Relaxed crystal structures

TlAuF4 (I4/mcm), relaxed in r2SCAN:
{"group": "I4/mcm", "cell": {"a": 6.063, "c": 12.044}, "sites": [["Tl", "4a", 0, 0, 0.25], ["Au", "4d", 0, 0.5, 0], ["F", "16l", 0.1609, 0.6609, 0.113]]}

TlAuF4 (P4/m), relaxed in r2SCAN:
{"group": "P4/m", "cell": {"a": 5.718, "c": 3.628}, "sites": [["Au", "1a", 0, 0, 0], ["Tl", "1d", 0.5, 0.5, 0.5], ["F", "4j", 0.2764, 0.1938, 0]]}

TlAuF4 (P4/mbm), relaxed in r2SCAN:
{"group": "P4/mbm", "cell": {"a": 6.025, "c": 6.081}, "sites": [["Tl", "2b", 0, 0, 0.5], ["Au", "2d", 0, 0.5, 0], ["F", "8k", 0.1617, 0.6617, 0.2242]]}

CsPtF4 (P4/mmm), relaxed in r2SCAN:
{"group": "P4/mmm", "cell": {"a": 4.16, "c": 6.478}, "sites": [["Cs", "1a", 0, 0, 0], ["Pt", "1d", 0.5, 0.5, 0.5], ["F", "2e", 0, 0.5, 0.5], ["F", "2h", 0.5, 0.5, 0.1974]]}
